Relaxed crystal structures

Y2NiCu (Fm-3m), relaxed in r2SCAN:
{"group": "Fm-3m", "cell": {"a": 6.829}, "sites": [["Y", "8c", 0.25, 0.25, 0.25], ["Ni", "4a", 0, 0, 0], ["Cu", "4b", 0.5, 0.5, 0.5]]}

Ca2NiCu (Fm-3m), relaxed in r2SCAN:
{"group": "Fm-3m", "cell": {"a": 6.924}, "sites": [["Ca", "8c", 0.25, 0.25, 0.25], ["Ni", "4a", 0, 0, 0], ["Cu", "4b", 0.5, 0.5, 0.5]]}

La2NiCu (Fm-3m), relaxed in r2SCAN:
{"group": "Fm-3m", "cell": {"a": 7.179}, "sites": [["La", "8c", 0.25, 0.25, 0.25], ["Ni", "4a", 0, 0, 0], ["Cu", "4b", 0.5, 0.5, 0.5]]}

Ac2NiCu (Fm-3m), relaxed in r2SCAN:
{"group": "Fm-3m", "cell": {"a": 7.466}, "sites": [["Ac", "8c", 0.25, 0.25, 0.25], ["Ni", "4a", 0, 0, 0], ["Cu", "4b", 0.5, 0.5, 0.5]]}

Ce2NiCu (Fm-3m), relaxed in r2SCAN:
{"group": "Fm-3m", "cell": {"a": 6.997}, "sites": [["Ce", "8c", 0.25, 0.25, 0.25], ["Ni", "4a", 0, 0, 0], ["Cu", "4b", 0.5, 0.5, 0.5]]}

Th2NiCu (Fm-3m), relaxed in r2SCAN:
{"group": "Fm-3m", "cell": {"a": 7.046}, "sites": [["Th", "8c", 0.25, 0.25, 0.25], ["Ni", "4a", 0, 0, 0], ["Cu", "4b", 0.5, 0.5, 0.5]]}
